Relaxed structures: Si0.09375Ge0.90625/Si0.15625Ge0.84375 on Si(001)

Each layer is strained to the substrate's lattice, and an alloy is one quasirandom cell.

A superlattice of the two layers (Ge82Si14), relaxed in r2SCAN:
96
Lattice="7.682 0 0 0 7.682 0 0 0 34.5489" pbc="T T T"
Ge 3.825 0.036 0.732
Ge 3.852 3.805 0.693
Ge 7.673 3.829 0.731
Si 0.016 0.012 0.755
Si 1.902 0.012 2.128
Ge 1.931 3.83 2.149
Ge 5.784 0.032 2.163
Ge 5.753 3.807 2.183
Ge 1.919 1.889 3.576
Si 5.763 1.914 3.603
Ge 1.922 5.794 3.558
Ge 5.76 5.765 3.594
Ge 3.862 1.913 5.016
Ge 7.66 1.917 5.017
Ge 0.007 5.764 5.032
Ge 3.834 5.768 5.034
Ge 3.843 0.004 6.486
Ge 7.68 0.003 6.482
Ge 0.002 3.838 6.478
Ge 3.839 3.837 6.482
Ge 1.92 0.004 7.933
Ge 5.763 0 7.936
Ge 1.916 3.837 7.939
Ge 5.767 3.841 7.942
Ge 1.916 1.917 9.392
Ge 5.767 1.913 9.396
Ge 1.916 5.765 9.391
Ge 5.767 5.769 9.395
Ge 3.838 1.917 10.838
Ge 3.842 5.765 10.841
Ge 0.004 1.889 10.86
Ge 0 5.793 10.863
Si 0.021 0.002 12.3
Ge 3.82 0.002 12.303
Ge 3.846 3.839 12.287
Ge 7.677 3.839 12.28
Ge 5.79 0.025 13.716
Ge 1.916 3.844 13.727
Ge 5.766 3.814 13.749
Si 1.894 7.68 13.694
Ge 1.912 1.884 15.132
Ge 1.909 5.8 15.147
Si 5.769 1.909 15.156
Ge 5.771 5.771 15.162
Ge 3.863 1.908 16.559
Ge 7.659 1.889 16.582
Ge 3.841 5.774 16.595
Ge 7.68 5.794 16.629
Ge 3.849 0.011 18.043
Si 7.671 0.018 18.035
Ge 3.844 3.83 18.021
Ge 7.678 3.824 18.028
Ge 1.886 0.014 19.447
Ge 5.792 0.035 19.479
Ge 1.919 3.828 19.469
Ge 5.762 3.806 19.492
Ge 1.932 1.916 20.932
Si 5.749 1.917 20.929
Ge 1.905 5.767 20.896
Ge 5.776 5.765 20.902
Si 3.865 1.917 22.308
Ge 3.839 5.764 22.326
Ge 7.653 1.921 22.363
Ge 0 5.761 22.382
Ge 3.845 0.031 23.744
Ge 3.845 3.81 23.745
Si 7.679 0.004 23.769
Si 7.679 3.837 23.77
Ge 1.899 0.007 25.179
Ge 5.784 0.003 25.184
Ge 1.894 3.834 25.184
Ge 5.789 3.838 25.188
Ge 1.908 1.918 26.644
Ge 5.773 1.918 26.643
Ge 1.912 5.764 26.639
Ge 5.77 5.764 26.637
Ge -0.001 1.895 28.113
Ge 3.841 1.923 28.077
Ge 3.845 5.759 28.081
Ge 7.677 5.788 28.117
Ge 3.844 0.003 29.528
Si 7.677 0.007 29.538
Ge 3.847 3.838 29.54
Ge 7.675 3.835 29.544
Ge 1.895 0.005 30.95
Ge 5.786 0.033 30.97
Ge 1.92 3.837 30.984
Ge 5.762 3.808 31.014
Ge 1.94 1.909 32.43
Si 5.743 1.903 32.435
Ge 1.911 5.773 32.415
Ge 5.772 5.778 32.411
Si 3.864 1.905 33.817
Ge 7.658 1.887 33.848
Ge 3.845 5.775 33.847
Ge 7.679 5.795 33.884
